Relaxed crystal structures

Be35TcO36 (Cm), relaxed in r2SCAN:
{"group": "Cm", "cell": {"a": 14.094, "b": 8.213, "c": 8.761, "beta": 90.01}, "sites": [["Be", "2a", 0, 0, 0], ["Be", "2a", 0, 0, 0.4986], ["Be", "2a", 0.1108, 0, 0.7504], ["Be", "2a", 0.112, 0, 0.2505], ["Be", "2a", 0.3339, 0, 0.9993], ["Be", "2a", 0.3349, 0, 0.4993], ["Be", "2a", 0.4449, 0, 0.749], ["Be", "2a", 0.4456, 0, 0.2489], ["Be", "2a", 0.6659, 0, 0.0016], ["Be", "2a", 0.7768, 0, 0.753], ["Be", "2a", 0.7832, 0, 0.2463], ["Be", "4b", 0.1074, 0.3189, 0.2455], ["Be", "4b", 0.1113, 0.333, 0.7532], ["Be", "4b", 0.167, 0.1569, 0.5021], ["Be", "4b", 0.1673, 0.1649, 0.9984], ["Be", "4b", 0.2784, 0.166, 0.249], ["Be", "4b", 0.2781, 0.1666, 0.7496], ["Be", "4b", 0.3334, 0.3324, 0.999], ["Be", "4b", 0.3353, 0.3323, 0.5014], ["Be", "4b", 0.4436, 0.3335, 0.2497], ["Be", "4b", 0.4442, 0.3346, 0.7503], ["Be", "4b", 0.4967, 0.177, 0.5017], ["Be", "4b", 0.4991, 0.1672, 0.9987], ["Tc", "2a", 0.6586, 0, 0.4669], ["O", "2a", 0.1109, 0, 0.9381], ["O", "2a", 0.1125, 0, 0.4396], ["O", "2a", 0.3342, 0, 0.1891], ["O", "2a", 0.3338, 0, 0.6878], ["O", "2a", 0.4448, 0, 0.9376], ["O", "2a", 0.4488, 0, 0.4395], ["O", "2a", 0.6652, 0, 0.2018], ["O", "2a", 0.6653, 0, 0.7077], ["O", "2a", 0.7777, 0, 0.9435], ["O", "2a", 0.7978, 0, 0.4304], ["O", "2a", 0.9999, 0, 0.1897], ["O", "2a", 0.9997, 0, 0.6883], ["O", "4b", 0.0989, 0.2862, 0.4274], ["O", "4b", 0.1111, 0.3323, 0.9435], ["O", "4b", 0.1668, 0.166, 0.6907], ["O", "4b", 0.168, 0.1631, 0.1849], ["O", "4b", 0.2789, 0.166, 0.4388], ["O", "4b", 0.2785, 0.1659, 0.9379], ["O", "4b", 0.3334, 0.3316, 0.1862], ["O", "4b", 0.3328, 0.3338, 0.6903], ["O", "4b", 0.4426, 0.3345, 0.4389], ["O", "4b", 0.4446, 0.3342, 0.9384], ["O", "4b", 0.498, 0.1678, 0.1858], ["O", "4b", 0.4998, 0.1681, 0.6898]]}

Be35TcO36 (P3m1), relaxed in r2SCAN:
{"group": "P3m1", "cell": {"a": 8.158, "c": 8.85}, "sites": [["Be", "1a", 0, 0, 0.0001], ["Be", "1a", 0, 0, 0.4991], ["Be", "1b", "1/3", "2/3", 0], ["Be", "1b", "1/3", "2/3", 0.5003], ["Be", "1c", "2/3", "1/3", 0.4971], ["Be", "3d", 0.1107, 0.8893, 0.749], ["Be", "3d", 0.1115, 0.8885, 0.2488], ["Be", "3d", 0.4439, 0.5561, 0.2504], ["Be", "3d", 0.4446, 0.5554, 0.7496], ["Be", "3d", 0.7807, 0.2193, 0.7349], ["Be", "3d", 0.7826, 0.2174, 0.2571], ["Be", "6e", 0.0035, 0.3343, 0.498], ["Be", "6e", 0.0047, 0.331, 0.0006], ["Tc", "1c", "2/3", "1/3", 0.9886], ["O", "1a", 0, 0, 0.3099], ["O", "1a", 0, 0, 0.8108], ["O", "1b", "1/3", "2/3", 0.3113], ["O", "1b", "1/3", "2/3", 0.8116], ["O", "1c", "2/3", "1/3", 0.3064], ["O", "1c", "2/3", "1/3", 0.7597], ["O", "3d", 0.1108, 0.8892, 0.5613], ["O", "3d", 0.1115, 0.8885, 0.0598], ["O", "3d", 0.4442, 0.5558, 0.5617], ["O", "3d", 0.4446, 0.5554, 0.061], ["O", "3d", 0.781, 0.219, 0.5505], ["O", "3d", 0.8004, 0.1996, 0.0774], ["O", "6e", 0.0047, 0.3358, 0.3132], ["O", "6e", 0.3338, 0.0016, 0.8092]]}

Be35MoO36 (P3m1), relaxed in r2SCAN:
{"group": "P3m1", "cell": {"a": 8.169, "c": 8.778}, "sites": [["Be", "1a", 0, 0, 0.0003], ["Be", "1a", 0, 0, 0.4992], ["Be", "1b", "1/3", "2/3", 0], ["Be", "1b", "1/3", "2/3", 0.5001], ["Be", "1c", "2/3", "1/3", 0.0006], ["Be", "3d", 0.1106, 0.8894, 0.7513], ["Be", "3d", 0.1116, 0.8884, 0.2496], ["Be", "3d", 0.4445, 0.5555, 0.7501], ["Be", "3d", 0.4448, 0.5552, 0.2492], ["Be", "3d", 0.7769, 0.2231, 0.7531], ["Be", "3d", 0.7844, 0.2156, 0.2451], ["Be", "6e", 0.0013, 0.3339, 0.9989], ["Be", "6e", 0.0078, 0.3306, 0.5032], ["Mo", "1c", "2/3", "1/3", 0.4593], ["O", "1a", 0, 0, 0.1899], ["O", "1a", 0, 0, 0.6885], ["O", "1b", "1/3", "2/3", 0.19], ["O", "1b", "1/3", "2/3", 0.688], ["O", "1c", "2/3", "1/3", 0.193], ["O", "1c", "2/3", "1/3", 0.7085], ["O", "3d", 0.1107, 0.8893, 0.9385], ["O", "3d", 0.1116, 0.8884, 0.4392], ["O", "3d", 0.444, 0.556, 0.9381], ["O", "3d", 0.4458, 0.5542, 0.4399], ["O", "3d", 0.7786, 0.2214, 0.9426], ["O", "3d", 0.8039, 0.1961, 0.429], ["O", "6e", 0.0004, 0.3331, 0.6904], ["O", "6e", 0.0035, 0.335, 0.1858]]}

Be35IrO36 (P3m1), relaxed in r2SCAN:
{"group": "P3m1", "cell": {"a": 8.153, "c": 8.839}, "sites": [["Be", "1a", 0, 0, 0.0001], ["Be", "1a", 0, 0, 0.4991], ["Be", "1b", "1/3", "2/3", 0], ["Be", "1b", "1/3", "2/3", 0.5001], ["Be", "1c", "2/3", "1/3", 0.497], ["Be", "3d", 0.1108, 0.8892, 0.749], ["Be", "3d", 0.1115, 0.8885, 0.249], ["Be", "3d", 0.444, 0.556, 0.2502], ["Be", "3d", 0.4446, 0.5554, 0.7495], ["Be", "3d", 0.7807, 0.2193, 0.7372], ["Be", "3d", 0.7823, 0.2177, 0.2567], ["Be", "6e", 0.0031, 0.3342, 0.4983], ["Be", "6e", 0.0046, 0.3315, 0.0003], ["Ir", "1c", "2/3", "1/3", 0.9879], ["O", "1a", 0, 0, 0.31], ["O", "1a", 0, 0, 0.8108], ["O", "1b", "1/3", "2/3", 0.3111], ["O", "1b", "1/3", "2/3", 0.8115], ["O", "1c", "2/3", "1/3", 0.3059], ["O", "1c", "2/3", "1/3", 0.7611], ["O", "3d", 0.1108, 0.8892, 0.5613], ["O", "3d", 0.1115, 0.8885, 0.06], ["O", "3d", 0.4442, 0.5558, 0.5616], ["O", "3d", 0.4446, 0.5554, 0.061], ["O", "3d", 0.7806, 0.2194, 0.5514], ["O", "3d", 0.8002, 0.1998, 0.0762], ["O", "6e", 0.0042, 0.3356, 0.3131], ["O", "6e", 0.3335, 0.0011, 0.8093]]}

Be35MoO36 (P3m1), relaxed in r2SCAN0:
{"group": "P3m1", "cell": {"a": 8.127, "c": 8.722}, "sites": [["Be", "1a", 0, 0, 0.0003], ["Be", "1a", 0, 0, 0.4991], ["Be", "1b", "1/3", "2/3", 0], ["Be", "1b", "1/3", "2/3", 0.5001], ["Be", "1c", "2/3", "1/3", 0.0015], ["Be", "3d", 0.1106, 0.8894, 0.7512], ["Be", "3d", 0.1116, 0.8884, 0.2498], ["Be", "3d", 0.4445, 0.5555, 0.75], ["Be", "3d", 0.4447, 0.5553, 0.2494], ["Be", "3d", 0.777, 0.223, 0.754], ["Be", "3d", 0.7848, 0.2152, 0.2451], ["Be", "6e", 0.0015, 0.334, 0.9991], ["Be", "6e", 0.0076, 0.3302, 0.5029], ["Mo", "1c", "2/3", "1/3", 0.4624], ["O", "1a", 0, 0, 0.19], ["O", "1a", 0, 0, 0.6886], ["O", "1b", "1/3", "2/3", 0.1902], ["O", "1b", "1/3", "2/3", 0.6881], ["O", "1c", "2/3", "1/3", 0.1954], ["O", "1c", "2/3", "1/3", 0.7108], ["O", "3d", 0.1107, 0.8893, 0.9387], ["O", "3d", 0.1116, 0.8884, 0.4394], ["O", "3d", 0.4441, 0.5559, 0.9382], ["O", "3d", 0.4458, 0.5542, 0.4401], ["O", "3d", 0.7787, 0.2213, 0.9437], ["O", "3d", 0.8039, 0.1961, 0.4286], ["O", "6e", 0.0002, 0.333, 0.6905], ["O", "6e", 0.0037, 0.3351, 0.186]]}

Be35RhO36 (P3m1), relaxed in r2SCAN:
{"group": "P3m1", "cell": {"a": 8.151, "c": 8.824}, "sites": [["Be", "1a", 0, 0, 0], ["Be", "1a", 0, 0, 0.4991], ["Be", "1b", "1/3", "2/3", 0.4995], ["Be", "1b", "1/3", "2/3", 0.9993], ["Be", "1c", "2/3", "1/3", 0.0027], ["Be", "3d", 0.1115, 0.8885, 0.2502], ["Be", "3d", 0.1108, 0.8892, 0.7501], ["Be", "3d", 0.4441, 0.5559, 0.2493], ["Be", "3d", 0.4446, 0.5554, 0.7497], ["Be", "3d", 0.7799, 0.2201, 0.7615], ["Be", "3d", 0.7824, 0.2176, 0.244], ["Be", "6e", 0.0028, 0.3342, 0.001], ["Be", "6e", 0.0048, 0.331, 0.4993], ["Rh", "1c", "2/3", "1/3", 0.5056], ["O", "1a", 0, 0, 0.1892], ["O", "1a", 0, 0, 0.6884], ["O", "1b", "1/3", "2/3", 0.1885], ["O", "1b", "1/3", "2/3", 0.6879], ["O", "1c", "2/3", "1/3", 0.1948], ["O", "1c", "2/3", "1/3", 0.7336], ["O", "3d", 0.1114, 0.8886, 0.4392], ["O", "3d", 0.1109, 0.8891, 0.938], ["O", "3d", 0.4442, 0.5558, 0.9378], ["O", "3d", 0.4448, 0.5552, 0.4387], ["O", "3d", 0.7802, 0.2198, 0.9476], ["O", "3d", 0.7999, 0.2001, 0.4249], ["O", "6e", 0.004, 0.3355, 0.1865], ["O", "6e", 0.3339, 0.0014, 0.6898]]}

Be35PdO36 (Cm), relaxed in r2SCAN:
{"group": "Cm", "cell": {"a": 14.08, "b": 8.202, "c": 8.795, "beta": 90.05}, "sites": [["Be", "2a", 0, 0, 0], ["Be", "2a", 0.0001, 0, 0.4987], ["Be", "2a", 0.111, 0, 0.7484], ["Be", "2a", 0.1119, 0, 0.2479], ["Be", "2a", 0.3339, 0, 0.4996], ["Be", "2a", 0.3344, 0, 0.9996], ["Be", "2a", 0.4449, 0, 0.2498], ["Be", "2a", 0.4452, 0, 0.7498], ["Be", "2a", 0.6663, 0, 0.4959], ["Be", "2a", 0.7792, 0, 0.7408], ["Be", "2a", 0.7816, 0, 0.2536], ["Be", "4b", 0.1083, 0.3219, 0.254], ["Be", "4b", 0.1109, 0.3303, 0.7402], ["Be", "4b", 0.1664, 0.158, 0.9982], ["Be", "4b", 0.1675, 0.1642, 0.499], ["Be", "4b", 0.2783, 0.1658, 0.2495], ["Be", "4b", 0.2781, 0.1667, 0.749], ["Be", "4b", 0.334, 0.332, 0.4985], ["Be", "4b", 0.3348, 0.3323, 0.9982], ["Be", "4b", 0.4437, 0.3335, 0.2487], ["Be", "4b", 0.4446, 0.3342, 0.7488], ["Be", "4b", 0.4973, 0.1753, 0.9995], ["Be", "4b", 0.4989, 0.1673, 0.4987], ["Pd", "2a", 0.658, 0, 0.0074], ["O", "2a", 0.1111, 0, 0.5607], ["O", "2a", 0.1122, 0, 0.0589], ["O", "2a", 0.3339, 0, 0.3102], ["O", "2a", 0.3339, 0, 0.8109], ["O", "2a", 0.445, 0, 0.5612], ["O", "2a", 0.447, 0, 0.0602], ["O", "2a", 0.6655, 0, 0.3011], ["O", "2a", 0.6665, 0, 0.7757], ["O", "2a", 0.7792, 0, 0.553], ["O", "2a", 0.796, 0, 0.0699], ["O", "2a", 0.9999, 0, 0.3092], ["O", "2a", 0.9999, 0, 0.8104], ["O", "4b", 0.0007, 0.3325, 0.8095], ["O", "4b", 0.0996, 0.288, 0.0735], ["O", "4b", 0.1108, 0.3308, 0.553], ["O", "4b", 0.1667, 0.1666, 0.8081], ["O", "4b", 0.1681, 0.163, 0.3135], ["O", "4b", 0.2784, 0.1662, 0.06], ["O", "4b", 0.2786, 0.1661, 0.5608], ["O", "4b", 0.3329, 0.3342, 0.8086], ["O", "4b", 0.3335, 0.3314, 0.312], ["O", "4b", 0.4425, 0.3347, 0.0598], ["O", "4b", 0.4448, 0.3339, 0.5606], ["O", "4b", 0.498, 0.1674, 0.3124]]}

Be35NbO36 (P1), relaxed in r2SCAN:
{"group": "P1", "cell": {"a": 8.162, "b": 8.179, "c": 8.789, "alpha": 89.94, "beta": 89.97, "gamma": 60.46}, "sites": [["Nb", "1a", 0.112, 0.0943, -0.0213], ["Be", "1a", 0.2241, 0.8875, 0.2576], ["Be", "1a", 0.1106, 0.1101, 0.503], ["Be", "1a", 0.2337, 0.8672, 0.7414], ["Be", "1a", 0.1112, 0.4485, 0.0011], ["Be", "1a", 0.2221, 0.222, 0.2574], ["Be", "1a", 0.1099, 0.4463, 0.4996], ["Be", "1a", 0.2277, 0.2292, 0.7449], ["Be", "1a", 0.1176, 0.7605, 0.0005], ["Be", "1a", 0.2235, 0.5539, 0.2505], ["Be", "1a", 0.1103, 0.7753, 0.4989], ["Be", "1a", 0.2214, 0.5538, 0.7501], ["Be", "1a", 0.4429, 0.1117, 0.0011], ["Be", "1a", 0.5555, 0.8894, 0.2499], ["Be", "1a", 0.4462, 0.1101, 0.5001], ["Be", "1a", 0.5576, 0.8882, 0.7492], ["Be", "1a", 0.4446, 0.4439, -0.0009], ["Be", "1a", 0.554, 0.2232, 0.2507], ["Be", "1a", 0.4446, 0.4441, 0.5007], ["Be", "1a", 0.5542, 0.2213, 0.7513], ["Be", "1a", 0.4522, 0.7709, 0.0018], ["Be", "1a", 0.5555, 0.5548, 0.2509], ["Be", "1a", 0.4482, 0.7754, 0.4991], ["Be", "1a", 0.5566, 0.5559, 0.752], ["Be", "1a", 0.763, 0.1196, 0.0009], ["Be", "1a", 0.8889, 0.8897, 0.2491], ["Be", "1a", 0.7756, 0.1106, 0.5003], ["Be", "1a", 0.8895, 0.8895, 0.749], ["Be", "1a", 0.7681, 0.4542, 0.0017], ["Be", "1a", 0.8864, 0.2242, 0.2585], ["Be", "1a", 0.776, 0.4474, 0.4999], ["Be", "1a", 0.8702, 0.2329, 0.7452], ["Be", "1a", 0.7792, 0.7794, -0.0005], ["Be", "1a", 0.889, 0.5559, 0.25], ["Be", "1a", 0.7782, 0.7782, 0.4993], ["Be", "1a", 0.8884, 0.5573, 0.7494], ["O", "1a", 0.1087, 0.1109, 0.22], ["O", "1a", 0.224, 0.8862, 0.4465], ["O", "1a", 0.1103, 0.1081, 0.704], ["O", "1a", 0.256, 0.8239, 0.9224], ["O", "1a", 0.1112, 0.4432, 0.191], ["O", "1a", 0.2226, 0.2229, 0.4466], ["O", "1a", 0.1086, 0.4472, 0.6856], ["O", "1a", 0.2392, 0.2484, 0.9268], ["O", "1a", 0.1124, 0.7768, 0.1896], ["O", "1a", 0.2232, 0.5548, 0.4382], ["O", "1a", 0.1094, 0.7732, 0.6849], ["O", "1a", 0.2212, 0.5518, 0.9394], ["O", "1a", 0.4431, 0.1117, 0.1918], ["O", "1a", 0.5569, 0.8889, 0.4384], ["O", "1a", 0.4468, 0.109, 0.6867], ["O", "1a", 0.5601, 0.8878, 0.9376], ["O", "1a", 0.4443, 0.444, 0.1888], ["O", "1a", 0.5549, 0.2232, 0.439], ["O", "1a", 0.4443, 0.444, 0.6905], ["O", "1a", 0.552, 0.2211, 0.94], ["O", "1a", 0.4455, 0.7762, 0.1922], ["O", "1a", 0.5555, 0.5548, 0.4387], ["O", "1a", 0.4506, 0.7741, 0.6849], ["O", "1a", 0.5569, 0.5572, 0.9409], ["O", "1a", 0.7767, 0.1127, 0.1902], ["O", "1a", 0.889, 0.8895, 0.4376], ["O", "1a", 0.7744, 0.1097, 0.6869], ["O", "1a", 0.8936, 0.8932, 0.9396], ["O", "1a", 0.7778, 0.4444, 0.1916], ["O", "1a", 0.8863, 0.2239, 0.4471], ["O", "1a", 0.7754, 0.4495, 0.6858], ["O", "1a", 0.8317, 0.2567, 0.9267], ["O", "1a", 0.7783, 0.7784, 0.188], ["O", "1a", 0.8885, 0.5571, 0.4382], ["O", "1a", 0.7788, 0.7783, 0.6887], ["O", "1a", 0.8889, 0.5578, 0.939]]}

AgBe35O36 (Cm), relaxed in r2SCAN:
{"group": "Cm", "cell": {"a": 14.098, "b": 8.145, "c": 8.851, "beta": 90.47}, "sites": [["Ag", "2a", 0, 0, 0], ["Be", "2a", 0.0159, 0, 0.5167], ["Be", "2a", 0.2363, 0, 0.2697], ["Be", "2a", 0.2372, 0, 0.7697], ["Be", "2a", 0.3469, 0, 0.0206], ["Be", "2a", 0.3478, 0, 0.5208], ["Be", "2a", 0.569, 0, 0.2692], ["Be", "2a", 0.5706, 0, 0.7694], ["Be", "2a", 0.6799, 0, 0.021], ["Be", "2a", 0.6813, 0, 0.5201], ["Be", "2a", 0.898, 0, 0.2833], ["Be", "2a", 0.9029, 0, 0.756], ["Be", "4b", 0.0144, 0.336, 0.5176], ["Be", "4b", 0.0153, 0.3379, 0.0207], ["Be", "4b", 0.0707, 0.1713, 0.2729], ["Be", "4b", 0.074, 0.1722, 0.7553], ["Be", "4b", 0.1809, 0.1692, 0.0203], ["Be", "4b", 0.1828, 0.1676, 0.5174], ["Be", "4b", 0.2359, 0.3324, 0.2705], ["Be", "4b", 0.2374, 0.3343, 0.7704], ["Be", "4b", 0.3426, 0.3306, 0.0245], ["Be", "4b", 0.3469, 0.3304, 0.5202], ["Be", "4b", 0.4025, 0.1658, 0.2714], ["Be", "4b", 0.4044, 0.1667, 0.7706], ["O", "2a", 0.0137, 0, 0.3277], ["O", "2a", 0.0213, 0, 0.7786], ["O", "2a", 0.2354, 0, 0.0806], ["O", "2a", 0.2371, 0, 0.5816], ["O", "2a", 0.3473, 0, 0.3318], ["O", "2a", 0.3485, 0, 0.8322], ["O", "2a", 0.569, 0, 0.0806], ["O", "2a", 0.5706, 0, 0.5815], ["O", "2a", 0.6808, 0, 0.3312], ["O", "2a", 0.6817, 0, 0.8318], ["O", "2a", 0.8769, 0, 0.1068], ["O", "2a", 0.9017, 0, 0.573], ["O", "4b", 0.013, 0.3361, 0.3325], ["O", "4b", 0.0157, 0.3322, 0.8295], ["O", "4b", 0.0723, 0.1722, 0.5705], ["O", "4b", 0.0782, 0.1954, 0.0923], ["O", "4b", 0.1823, 0.1663, 0.3323], ["O", "4b", 0.182, 0.1676, 0.8296], ["O", "4b", 0.2349, 0.3321, 0.0813], ["O", "4b", 0.2371, 0.3338, 0.5827], ["O", "4b", 0.346, 0.3288, 0.3364], ["O", "4b", 0.3499, 0.336, 0.832], ["O", "4b", 0.4025, 0.1673, 0.0819], ["O", "4b", 0.4037, 0.1661, 0.5829]]}

Be35ReO36 (Cm), relaxed in r2SCAN:
{"group": "Cm", "cell": {"a": 14.239, "b": 8.139, "c": 8.762, "beta": 90.05}, "sites": [["Be", "2a", 0, 0, 0], ["Be", "2a", 0.0001, 0, 0.5015], ["Be", "2a", 0.1105, 0, 0.25], ["Be", "2a", 0.1112, 0, 0.7502], ["Be", "2a", 0.3316, 0, 0.5008], ["Be", "2a", 0.3327, 0, 0.0008], ["Be", "2a", 0.4431, 0, 0.7514], ["Be", "2a", 0.4439, 0, 0.2501], ["Be", "2a", 0.6674, 0, 0.9995], ["Be", "2a", 0.7782, 0, 0.2479], ["Be", "2a", 0.7886, 0, 0.7555], ["Be", "4b", 0.1066, 0.3243, 0.7545], ["Be", "4b", 0.1114, 0.3344, 0.2481], ["Be", "4b", 0.1639, 0.1629, 0.4988], ["Be", "4b", 0.1667, 0.1659, 0.0013], ["Be", "4b", 0.2772, 0.1666, 0.2507], ["Be", "4b", 0.2771, 0.1673, 0.7511], ["Be", "4b", 0.334, 0.3318, 0.0021], ["Be", "4b", 0.3403, 0.328, 0.4966], ["Be", "4b", 0.4447, 0.3316, 0.7501], ["Be", "4b", 0.4452, 0.3335, 0.2494], ["Be", "4b", 0.4956, 0.1681, 0.4978], ["Be", "4b", 0.4991, 0.1662, 0.0018], ["Re", "2a", 0.6776, 0, 0.5391], ["O", "2a", 0.0002, 0, 0.3118], ["O", "2a", 0, 0, 0.8102], ["O", "2a", 0.1105, 0, 0.0616], ["O", "2a", 0.1112, 0, 0.5612], ["O", "2a", 0.3324, 0, 0.8113], ["O", "2a", 0.3328, 0, 0.3122], ["O", "2a", 0.442, 0, 0.5613], ["O", "2a", 0.4432, 0, 0.0622], ["O", "2a", 0.6672, 0, 0.8017], ["O", "2a", 0.6684, 0, 0.2952], ["O", "2a", 0.7785, 0, 0.0575], ["O", "2a", 0.8124, 0, 0.5729], ["O", "4b", 0, 0.3342, 0.3094], ["O", "4b", 0.0951, 0.3031, 0.5706], ["O", "4b", 0.1108, 0.3335, 0.0577], ["O", "4b", 0.1662, 0.1668, 0.3103], ["O", "4b", 0.1668, 0.165, 0.8136], ["O", "4b", 0.2764, 0.1686, 0.5611], ["O", "4b", 0.2773, 0.1663, 0.0623], ["O", "4b", 0.335, 0.3299, 0.8153], ["O", "4b", 0.3345, 0.3326, 0.3095], ["O", "4b", 0.4454, 0.33, 0.5608], ["O", "4b", 0.4447, 0.3337, 0.0619], ["O", "4b", 0.4982, 0.1658, 0.8152]]}

Be35ReO36 (P3m1), relaxed in r2SCAN:
{"group": "P3m1", "cell": {"a": 8.154, "c": 8.867}, "sites": [["Be", "1a", 0, 0, 0], ["Be", "1a", 0, 0, 0.4988], ["Be", "1b", "1/3", "2/3", 0.0005], ["Be", "1b", "1/3", "2/3", 0.5006], ["Be", "1c", "2/3", "1/3", 0.4974], ["Be", "3d", 0.1106, 0.8894, 0.7489], ["Be", "3d", 0.1115, 0.8885, 0.2488], ["Be", "3d", 0.4438, 0.5562, 0.2509], ["Be", "3d", 0.4445, 0.5555, 0.7497], ["Be", "3d", 0.7824, 0.2176, 0.259], ["Be", "3d", 0.7819, 0.2181, 0.7351], ["Be", "6e", 0.004, 0.3321, 0.0008], ["Be", "6e", 0.0037, 0.3344, 0.4983], ["Re", "1c", "2/3", "1/3", 0.9813], ["O", "1a", 0, 0, 0.3098], ["O", "1a", 0, 0, 0.8108], ["O", "1b", "1/3", "2/3", 0.312], ["O", "1b", "1/3", "2/3", 0.812], ["O", "1c", "2/3", "1/3", 0.3077], ["O", "1c", "2/3", "1/3", 0.7584], ["O", "3d", 0.1107, 0.8893, 0.5613], ["O", "3d", 0.1117, 0.8883, 0.0598], ["O", "3d", 0.4442, 0.5558, 0.0618], ["O", "3d", 0.4442, 0.5558, 0.562], ["O", "3d", 0.7809, 0.2191, 0.5509], ["O", "3d", 0.7989, 0.2011, 0.0799], ["O", "6e", 0.0048, 0.3359, 0.3139], ["O", "6e", 0.3328, 0.0009, 0.8087]]}

Be35AuO36 (P3m1), relaxed in r2SCAN:
{"group": "P3m1", "cell": {"a": 8.182, "c": 8.802}, "sites": [["Be", "1a", 0, 0, 0.0002], ["Be", "1a", 0, 0, 0.4981], ["Be", "1b", "1/3", "2/3", 0], ["Be", "1b", "1/3", "2/3", 0.4994], ["Be", "1c", "2/3", "1/3", 0.4947], ["Be", "3d", 0.1107, 0.8893, 0.7486], ["Be", "3d", 0.1116, 0.8884, 0.2477], ["Be", "3d", 0.444, 0.556, 0.2494], ["Be", "3d", 0.4445, 0.5555, 0.7492], ["Be", "3d", 0.781, 0.219, 0.7388], ["Be", "3d", 0.7846, 0.2154, 0.2538], ["Be", "6e", 0.0031, 0.3346, 0.4983], ["Be", "6e", 0.0054, 0.331, 0.9991], ["Au", "1c", "2/3", "1/3", 0.0022], ["O", "1a", 0, 0, 0.3087], ["O", "1a", 0, 0, 0.8101], ["O", "1b", "1/3", "2/3", 0.3103], ["O", "1b", "1/3", "2/3", 0.8108], ["O", "1c", "2/3", "1/3", 0.3001], ["O", "1c", "2/3", "1/3", 0.7711], ["O", "3d", 0.1108, 0.8892, 0.5604], ["O", "3d", 0.112, 0.888, 0.0589], ["O", "3d", 0.4441, 0.5559, 0.5609], ["O", "3d", 0.4447, 0.5553, 0.0602], ["O", "3d", 0.7792, 0.2208, 0.5522], ["O", "3d", 0.8061, 0.1939, 0.0739], ["O", "6e", 0.0042, 0.3355, 0.3128], ["O", "6e", 0.3335, 0.0011, 0.8081]]}
